Relaxed point defects in YLi3N2 (P-3m1)

Each is one defect in a periodic cell, named by the atoms that it adds and removes. Nearby atoms may have rearranged, and its site needn't be the most stable one. Unless it was free, the lattice is the bulk crystal's, which may come from another functional.

Li in place of one N atom (Li55N35Y18, charge +3, atomic moments summing to 0.4 μB), loosely relaxed in r2SCAN:
108
Lattice="10.4064 0 0 5.2032 9.0122 0 0 0 11.3463" pbc="T T T"
N 3.473 2.034 1.381
N 6.938 2.03 1.378
N 5.209 5.012 1.398
N 8.646 4.997 1.366
N 12.17 4.997 1.378
N 6.916 7.993 1.366
N 10.408 8.012 1.376
N 13.899 7.996 1.376
Li 5.206 1.082 1.917
Li 8.605 6.971 1.921
Li 12.211 6.972 1.917
Li 3.495 4.021 1.957
Li 6.928 4.008 1.969
Li 5.203 7.004 1.972
Li 2.015 0.84 2.122
Li 8.4 0.844 2.125
Li 10.408 4.332 2.122
Li 5.202 3.058 2.795
Li 3.519 5.98 2.792
Li 6.879 5.97 2.793
Li 10.41 6.58 2.912
Li 9.165 8.734 2.909
Li 11.654 8.732 2.91
Li 10.433 2.022 2.971
Li 1.924 3.111 2.987
Li 8.513 3.085 3.027
Li 5.194 8.839 3.037
Li 3.505 1.899 3.555
Li 6.899 1.9 3.557
Li 5.2 5.004 3.601
Li 8.736 5.086 3.553
Li 12.07 5.09 3.554
Li 7.039 8.024 3.552
Li 13.768 8.027 3.555
N 1.648 1.055 4.126
N 8.758 1.051 4.128
N 10.409 3.901 4.125
N 5.205 0.962 4.171
N 3.478 4.011 4.175
N 6.932 4.01 4.178
N 5.205 7.002 4.18
N 8.708 7.03 4.171
N 12.106 7.032 4.172
Li 10.403 8.01 4.441
Li 10.396 1.994 4.75
Y 5.2 3.009 5.614
Y 3.472 6 5.614
Y 6.931 6.002 5.613
Y 3.369 0.054 5.699
Y 7.028 0.051 5.699
Y 1.858 3.076 5.717
Y 8.541 3.074 5.739
Y 10.405 5.895 5.699
Y 5.199 8.864 5.744
N 10.407 2.004 6.969
N 10.407 8.011 6.954
N 3.47 2.011 7.091
N 6.936 2.009 7.096
N 5.206 5.009 7.069
N 8.667 5.006 7.095
N 12.149 5.003 7.093
N 6.936 8.006 7.096
N 13.88 8.007 7.095
Li 5.201 0.946 7.637
Li 8.72 7.036 7.635
Li 12.093 7.036 7.638
Li 1.69 1.026 7.707
Li 8.715 1.027 7.709
Li 3.522 4.035 7.726
Li 6.888 4.037 7.733
Li 10.405 3.955 7.705
Li 5.205 6.951 7.735
Li 5.208 2.882 8.436
Li 7.047 6.074 8.433
Li 13.773 6.069 8.433
Li 6.94 0.003 8.531
Li 1.765 3.024 8.5
Li 8.641 3.017 8.53
Li 10.4 6.01 8.536
Li 5.197 8.977 8.536
Li 8.67 9 8.534
Li 3.474 1.979 9.249
Li 5.206 5.008 9.212
Li 6.933 1.98 9.259
Li 10.408 2.003 9.326
Li 8.684 5.02 9.258
Li 12.124 5.022 9.251
Li 6.955 8.015 9.261
Li 10.41 8.012 9.296
Li 13.852 8.016 9.26
N 5.204 0.997 9.809
N 8.68 7.015 9.807
N 12.137 7.012 9.809
N 1.716 1.014 9.86
N 8.69 1.012 9.853
N 3.446 3.991 9.851
N 6.963 3.986 9.852
N 10.407 3.983 9.86
N 5.2 7.044 9.852
Y 1.841 3.066 11.244
Y 3.47 0.006 11.309
Y 6.942 0.005 11.31
Y 5.206 3.016 11.278
Y 8.575 3.065 11.259
Y 3.478 6.004 11.279
Y 6.935 6.005 11.288
Y 10.41 6.004 11.309
Y 5.208 8.904 11.264

Li in place of one Y atom (Li55N36Y17, charge -2), loosely relaxed in r2SCAN:
108
Lattice="10.4064 0 0 5.2032 9.0122 0 0 0 11.3463" pbc="T T T"
Y 3.405 0.002 0.048
Y 7.001 0.01 0.023
Y 1.704 2.933 0.043
Y 5.203 2.998 0.007
Y 8.699 2.953 0.043
Y 6.914 6.048 0.049
Y 10.42 6.008 0.004
Y 3.512 6.059 0.023
Li 0.061 0.017 1.395
N 3.475 2.004 1.457
N 6.952 1.993 1.459
N 5.204 5.014 1.458
N 8.686 5.01 1.465
N 12.124 5.022 1.473
N 10.416 7.986 1.472
N 13.835 7.982 1.521
N 10.42 2.091 1.552
N 7.03 7.966 1.557
Li 10.403 4.066 2.017
Li 8.735 6.967 2.017
Li 12.12 6.995 2.012
Li 5.205 0.946 2.076
Li 1.761 1.011 2.143
Li 8.705 0.988 2.098
Li 3.423 4.03 2.072
Li 6.985 4.029 2.09
Li 5.212 7.027 2.106
Li 5.193 3.001 2.803
Li 8.847 2.997 2.9
Li 11.963 3.033 2.896
Li 10.444 6.016 2.899
Li 13.808 6.13 2.878
Li 7.037 6.163 2.904
Li 8.611 8.828 2.9
Li 12.22 8.893 2.877
Li 10.415 1.729 3.584
Li 3.457 1.989 3.61
Li 6.956 1.998 3.608
Li 5.214 5.021 3.607
Li 6.708 8.148 3.586
Li 14.107 8.14 3.571
Li 8.678 5.003 3.653
Li 12.159 5.007 3.659
Li 10.423 8.016 3.658
N 5.209 0.991 4.24
N 3.467 4.008 4.238
N 6.951 4.009 4.246
N 10.413 4.016 4.239
N 8.689 7.001 4.241
N 12.142 7.002 4.234
N 1.781 1.024 4.289
N 8.634 1.026 4.286
N 5.21 6.957 4.285
Y 3.465 -0.001 5.69
Y 1.737 2.997 5.688
Y 5.209 3.003 5.659
Y 8.684 2.999 5.69
Y 3.481 6.01 5.684
Y 6.938 6.016 5.691
Y 10.415 6.003 5.707
Y 5.208 9.008 5.665
Y 12.146 9.009 5.683
N 3.485 2.01 7.124
N 6.922 2.009 7.131
N 10.41 1.979 7.126
N 5.205 4.983 7.13
N 8.695 5.014 7.148
N 12.135 5.012 7.147
N 6.925 8.017 7.129
N 10.412 7.995 7.145
N 13.897 8.019 7.114
Li 1.761 1.014 7.713
Li 5.183 0.978 7.724
Li 8.65 1.011 7.721
Li 3.446 3.998 7.72
Li 6.97 4.025 7.738
Li 5.202 6.976 7.718
Li 8.66 7.023 7.749
Li 10.417 3.976 7.75
Li 12.174 7.025 7.752
Li 5.206 3.005 8.448
Li 5.21 9.004 8.366
Li 10.425 6.004 8.49
Li 3.404 0.012 8.606
Li 6.929 0.074 8.579
Li 1.737 2.941 8.603
Li 8.691 2.953 8.596
Li 3.531 5.959 8.582
Li 6.91 6.064 8.602
Li 3.505 2.013 9.334
Li 6.915 2.033 9.333
Li 5.226 4.968 9.334
Li 8.665 4.999 9.337
Li 12.157 4.986 9.341
Li 10.399 8.023 9.337
Li 13.877 8.008 9.276
Li 10.411 1.923 9.366
Li 6.866 8.053 9.391
N 1.796 1.035 9.826
N 8.611 1.019 9.821
N 5.189 6.946 9.821
N 5.213 1.002 9.904
N 3.483 4.004 9.901
N 6.95 4.007 9.915
N 10.412 3.972 9.912
N 8.644 7.026 9.914
N 12.144 7.007 9.911
Li 15.457 8.943 10.647

Y in place of one N atom (Li54N35Y19, charge +6), loosely relaxed in r2SCAN:
108
Lattice="10.4064 0 0 5.2032 9.0122 0 0 0 11.3463" pbc="T T T"
N 5.206 5.008 1.289
N 3.435 2.07 1.409
N 6.972 2.069 1.405
N 8.634 4.94 1.408
N 12.184 4.944 1.41
N 6.864 8.009 1.406
N 10.407 8.01 1.378
N 13.951 8.005 1.406
Li 3.637 4.105 1.839
Li 6.782 4.105 1.831
Li 5.215 6.824 1.831
Li 5.206 1.089 1.914
Li 8.598 6.966 1.911
Li 12.217 6.968 1.913
Li 2.185 0.743 2.135
Li 8.228 0.744 2.141
Li 10.41 4.525 2.133
Li 2.259 3.304 2.75
Li 8.148 3.289 2.756
Li 5.189 8.415 2.755
Li 5.214 3.009 2.867
Li 3.483 6.021 2.864
Li 6.936 6.002 2.87
Li 10.407 6.657 2.943
Li 9.234 8.688 2.942
Li 11.58 8.688 2.945
Y 10.413 2.009 2.983
Li 3.507 1.892 3.6
Li 6.907 1.885 3.608
Li 5.203 5.006 3.616
Li 8.748 5.084 3.599
Li 12.068 5.094 3.598
Li 7.044 8.034 3.598
Li 13.759 8.043 3.609
N 5.208 0.955 4.181
N 1.609 1.091 4.177
N 8.811 1.085 4.158
N 10.42 3.849 4.184
N 3.504 4.025 4.184
N 6.908 4.023 4.186
N 5.204 6.975 4.187
N 8.716 7.032 4.184
N 12.102 7.036 4.181
Li 10.403 8.008 4.516
Li 10.413 2.004 5.26
Y 5.2 3.007 5.649
Y 3.47 6.001 5.648
Y 1.966 3.136 5.692
Y 8.449 3.132 5.707
Y 6.938 6.004 5.651
Y 5.201 8.755 5.711
Y 3.387 0.044 5.751
Y 7.007 0.039 5.755
Y 10.404 5.912 5.75
N 10.411 8.013 6.966
N 3.475 2.009 7.092
N 6.935 2.009 7.09
N 10.403 2 7.129
N 5.207 5.008 7.1
N 8.664 5.007 7.088
N 12.152 5.008 7.091
N 6.936 8.003 7.088
N 13.881 8.003 7.087
Li 1.699 1.024 7.664
Li 5.203 0.96 7.673
Li 8.705 1.02 7.664
Li 10.408 3.961 7.664
Li 8.711 7.031 7.674
Li 12.105 7.031 7.673
Li 3.498 4.02 7.754
Li 6.913 4.02 7.76
Li 5.203 6.979 7.764
Li 10.404 0.104 8.442
Li 5.201 2.929 8.411
Li 8.756 2.95 8.438
Li 12.067 2.96 8.429
Li 7.003 6.043 8.408
Li 13.805 6.038 8.409
Li 3.45 0.012 8.552
Li 6.958 0.015 8.554
Li 10.412 5.985 8.552
Li 3.464 2 9.213
Li 6.942 2.002 9.214
Li 5.2 5.004 9.212
Li 8.679 5.002 9.214
Li 12.136 5.001 9.214
Li 6.937 8.017 9.215
Li 13.876 8.014 9.213
Li 10.411 2.007 9.337
Li 10.408 8.011 9.252
N 5.204 0.995 9.821
N 3.457 4 9.837
N 6.954 4.002 9.847
N 8.681 7.014 9.82
N 12.136 7.012 9.821
N 1.722 1.01 9.866
N 8.683 1.008 9.86
N 10.407 3.991 9.866
N 5.208 7.026 9.851
Y 5.205 2.998 11.24
Y 1.873 3.084 11.18
Y 8.545 3.078 11.182
Y 6.948 6.013 11.234
Y 13.87 6.012 11.238
Y 5.205 8.868 11.184
Y 3.477 -0.001 11.272
Y 6.937 0.001 11.274
Y 10.412 6.014 11.272

Y in place of one N atom (Li54N35Y19, charge -2), loosely relaxed in r2SCAN:
108
Lattice="10.4064 0 0 5.2032 9.0122 0 0 0 11.3463" pbc="T T T"
Y 7.003 0.043 -0.001
N 5.212 4.998 1.395
N 8.596 5.099 1.443
N 10.403 8.014 1.434
N 3.562 2.034 1.465
N 6.838 2.028 1.473
Y 10.412 1.996 1.511
N 12.214 5.081 1.455
N 6.952 7.899 1.463
N 13.857 7.901 1.473
Li 5.201 1.035 1.911
Li 3.547 4.061 1.947
Li 5.2 6.905 1.936
Li 8.646 7.002 1.902
Li 12.166 6.999 1.905
Li 6.895 4.045 1.953
Li 2.108 0.78 2.216
Li 8.307 0.785 2.222
Li 10.397 4.427 2.201
Li 5.217 2.979 2.722
Li 6.975 6.039 2.736
Li 13.822 6.047 2.745
Li 2.035 3.151 2.885
Li 5.219 8.653 2.86
Li 8.407 3.12 2.952
Li 10.403 6.585 2.96
Li 9.18 8.719 2.972
Li 11.629 8.717 2.966
Li 3.534 1.905 3.624
Li 6.868 1.9 3.629
Li 5.202 5.009 3.582
Li 8.723 5.096 3.618
Li 12.074 5.093 3.615
Li 7.05 8.011 3.632
Li 13.767 8.023 3.626
Li 10.402 1.992 3.946
N 5.204 0.934 4.226
N 3.465 4.006 4.189
N 6.936 4.003 4.189
N 5.203 7.013 4.189
N 8.719 7.033 4.219
N 12.094 7.038 4.217
N 1.747 1 4.285
N 8.656 1.018 4.306
N 10.392 4.005 4.284
Li 10.403 7.998 4.494
Y 5.207 3.012 5.64
Y 3.47 6.005 5.635
Y 6.932 6.003 5.638
Y 1.737 3.005 5.672
Y 8.668 3.001 5.693
Y 5.202 9.006 5.673
Y 3.385 0.049 5.758
Y 7.019 0.049 5.753
Y 10.4 5.902 5.757
N 10.402 8.01 7.048
N 3.481 2.016 7.078
N 6.916 2.018 7.085
N 10.407 2.004 7.107
N 5.206 5.009 7.065
N 8.654 5.024 7.089
N 12.16 5.011 7.074
N 6.938 7.995 7.082
N 13.88 7.99 7.072
Li 1.75 0.992 7.703
Li 5.203 0.998 7.7
Li 8.655 0.988 7.695
Li 3.44 3.991 7.695
Li 6.977 3.993 7.703
Li 10.407 4.021 7.71
Li 8.681 7.018 7.695
Li 12.135 7.014 7.7
Li 5.21 7.053 7.694
Li 10.398 0.161 8.522
Li 8.808 2.908 8.537
Li 12.019 2.928 8.508
Li 5.212 3.058 8.468
Li 3.526 5.993 8.467
Li 6.917 6.005 8.474
Li 6.934 0.007 8.631
Li 10.39 6.013 8.623
Li 8.676 9.002 8.62
Li 3.476 2.024 9.234
Li 6.939 2.028 9.24
Li 8.653 4.984 9.244
Li 12.16 5.003 9.226
Li 6.911 8.01 9.245
Li 13.893 8.004 9.234
Li 5.214 5.014 9.279
Li 10.41 8.011 9.355
Li 10.418 2.007 9.57
N 1.817 0.968 9.719
N 8.603 0.961 9.705
N 10.417 4.097 9.717
N 5.21 0.993 9.839
N 3.503 4.024 9.785
N 6.913 4.02 9.791
N 5.203 6.984 9.777
N 8.678 7.019 9.833
N 12.141 7.021 9.835
Y 3.405 0.045 11.335
Y 5.218 3.012 11.277
Y 8.623 3.032 11.286
Y 1.81 3.051 11.262
Y 10.409 5.932 11.339
Y 6.952 6.011 11.289
Y 13.88 6.02 11.273
Y 5.198 8.948 11.274

Y in place of one N atom (Li54N35Y19, charge -1, atomic moments summing to 0.8 μB), loosely relaxed in r2SCAN:
108
Lattice="10.4064 0 0 5.2032 9.0122 0 0 0 11.3463" pbc="T T T"
Y 8.639 3.016 0.013
Y 5.197 8.978 0.021
N 3.589 2.023 1.427
N 6.816 2.03 1.449
N 5.205 5.005 1.412
N 8.608 5.108 1.413
N 12.206 5.106 1.417
N 6.975 7.896 1.433
N 10.407 8.016 1.413
N 13.845 7.896 1.456
Y 10.365 1.963 1.774
Li 5.205 1.036 1.892
Li 8.648 6.999 1.89
Li 12.17 7.001 1.893
Li 3.477 4.021 1.974
Li 6.934 4.024 1.969
Li 5.208 6.972 1.956
Li 2.145 0.779 2.143
Li 10.411 4.456 2.14
Li 8.241 0.764 2.167
Li 5.208 3.011 2.648
Li 6.948 6.022 2.701
Li 13.864 6.029 2.682
Li 10.407 6.59 2.946
Li 9.193 8.713 2.954
Li 11.605 8.705 2.961
Li 1.93 3.078 3.08
Li 8.448 3.086 3.102
Li 5.199 8.731 3.058
Li 3.551 1.901 3.571
Li 6.846 1.897 3.582
Li 5.199 5.003 3.565
Li 8.729 5.103 3.566
Li 12.086 5.101 3.566
Li 7.066 8.011 3.573
Li 13.743 8.007 3.583
N 5.201 0.933 4.218
N 1.698 1.024 4.162
N 8.696 1.027 4.183
Li 10.401 2 4.175
N 3.463 4.001 4.195
N 6.94 4.005 4.199
N 10.401 3.963 4.173
N 5.206 7.01 4.195
N 8.719 7.032 4.208
N 12.09 7.036 4.212
Li 10.399 7.997 4.514
Y 5.202 3.016 5.611
Y 3.481 6.004 5.608
Y 6.922 6.002 5.612
Y 3.378 0.058 5.726
Y 7.027 0.052 5.729
Y 1.787 3.032 5.735
Y 8.616 3.023 5.75
Y 10.406 5.893 5.724
Y 5.194 8.95 5.735
N 10.411 2.006 7.017
N 5.207 5.008 7.049
N 10.406 8.009 6.967
N 3.472 2.012 7.063
N 6.932 2.013 7.064
N 8.672 5.013 7.068
N 12.151 5.005 7.062
N 6.94 8.007 7.063
N 13.882 8.001 7.059
Li 1.708 1.015 7.716
Li 5.204 0.969 7.673
Li 8.702 1.014 7.713
Li 3.478 4.013 7.706
Li 6.946 4.018 7.711
Li 10.41 3.974 7.727
Li 5.213 7.01 7.704
Li 8.704 7.03 7.665
Li 12.115 7.026 7.672
Li 5.219 2.99 8.457
Li 6.981 6.043 8.48
Li 13.87 6.03 8.466
Li 3.43 0.011 8.595
Li 6.977 0.021 8.61
Li 10.405 0.052 8.632
Li 8.721 2.965 8.639
Li 12.11 2.975 8.611
Li 10.395 5.978 8.598
Li 5.216 5.015 9.241
Li 3.483 2.016 9.257
Li 6.94 2.017 9.263
Li 8.664 4.991 9.28
Li 12.157 5.008 9.257
Li 6.921 8.014 9.285
Li 10.411 8.019 9.308
Li 13.891 8.007 9.268
Li 10.416 2.003 9.516
N 1.798 0.985 9.735
N 8.63 0.976 9.723
N 5.214 1 9.8
N 3.485 4.014 9.791
N 6.941 4.006 9.794
N 10.422 4.066 9.75
N 5.208 7.011 9.785
N 8.681 7.019 9.798
N 12.145 7.023 9.798
Y 3.434 0.042 11.321
Y 6.986 0.04 11.327
Y 1.796 3.043 11.339
Y 5.215 3.016 11.272
Y 3.475 6.016 11.274
Y 6.95 6.015 11.293
Y 10.418 5.978 11.326

Y in place of one Li atom (Li53N36Y19, charge +2), loosely relaxed in r2SCAN:
108
Lattice="10.4064 0 0 5.2032 9.0122 0 0 0 11.3463" pbc="T T T"
N 3.48 2.03 1.449
N 6.928 2.033 1.448
N 10.406 2.001 1.354
N 5.2 5.005 1.353
N 12.17 5.003 1.449
N 13.896 7.987 1.448
N 8.642 5.002 1.451
N 6.919 7.989 1.451
N 10.408 8.012 1.452
Li 3.621 4.095 1.934
Li 6.781 4.103 1.935
Li 5.209 6.825 1.935
Li 8.583 0.95 1.972
Li 1.82 0.955 1.972
Li 5.209 0.995 2.006
Li 10.408 4.105 1.974
Li 8.684 7.018 2.011
Li 12.139 7.019 2.006
Li 2.14 3.239 2.702
Li 8.252 3.239 2.693
Li 5.2 8.531 2.691
Li 5.202 2.911 2.852
Li 7.027 6.058 2.862
Li 10.423 6.07 2.888
Li 13.795 6.054 2.852
Li 8.731 8.999 2.889
Li 12.085 8.98 2.902
Y 10.401 1.999 3.556
Li 5.203 5.005 3.616
Li 3.475 1.975 3.68
Li 6.929 1.969 3.681
Li 8.704 5.023 3.677
Li 12.12 5.027 3.678
Li 6.969 8.029 3.677
Li 10.402 8.009 3.669
Li 13.843 8.021 3.679
N 8.579 0.949 4.225
N 1.826 0.965 4.22
N 5.202 0.996 4.225
N 3.473 4.01 4.208
N 6.94 4.009 4.211
N 10.42 4.105 4.224
N 5.206 7.01 4.208
N 8.679 7.013 4.236
N 12.135 7.012 4.226
Y 5.198 3.017 5.67
Y 3.48 6.001 5.671
Y 6.92 6.005 5.669
Y 10.406 6.03 5.702
Y 8.686 8.998 5.704
Y 12.115 8.993 5.712
Y 8.587 3.044 5.811
Y 1.812 3.05 5.808
Y 5.199 8.913 5.815
N 3.473 2.02 7.137
N 6.935 2.019 7.134
N 10.407 2.003 7.076
N 5.204 5.007 7.124
N 8.658 5.001 7.134
N 12.158 5.002 7.137
N 6.925 8.002 7.136
N 10.409 8.014 7.138
N 13.889 8.001 7.134
Li 1.732 1.004 7.744
Li 5.202 1.005 7.726
Li 10.407 4.001 7.743
Li 8.672 7.009 7.726
Li 12.143 7.008 7.727
Li 8.673 1.002 7.75
Li 3.502 4.025 7.76
Li 6.904 4.026 7.762
Li 5.203 6.97 7.763
Li 5.2 2.988 8.494
Li 6.956 6.017 8.493
Li 10.408 6.023 8.536
Li 13.857 6.014 8.492
Li 8.688 9.004 8.538
Li 12.115 9.001 8.543
Li 1.773 3.027 8.587
Li 8.635 3.028 8.59
Li 5.206 8.968 8.594
Li 3.476 1.987 9.297
Li 6.929 1.988 9.295
Li 10.407 2.003 9.292
Li 5.203 5.007 9.298
Li 8.681 5.021 9.295
Li 12.132 5.021 9.296
Li 6.955 8.011 9.297
Li 10.403 8.008 9.304
Li 13.857 8.011 9.295
N 1.736 1 9.877
N 5.204 0.988 9.877
N 8.669 1.001 9.877
N 3.455 3.998 9.868
N 6.951 3.998 9.869
N 10.406 4.009 9.877
N 5.203 7.026 9.869
N 8.682 7.015 9.877
N 12.128 7.016 9.877
Y 1.755 3.013 11.319
Y 5.201 2.993 11.301
Y 8.657 3.014 11.318
Y 6.952 6.018 11.302
Y 10.407 6.016 11.335
Y 13.867 6.016 11.3
Y 5.203 8.992 11.319
Y 8.679 9.011 11.334
Y 12.136 9.008 11.334
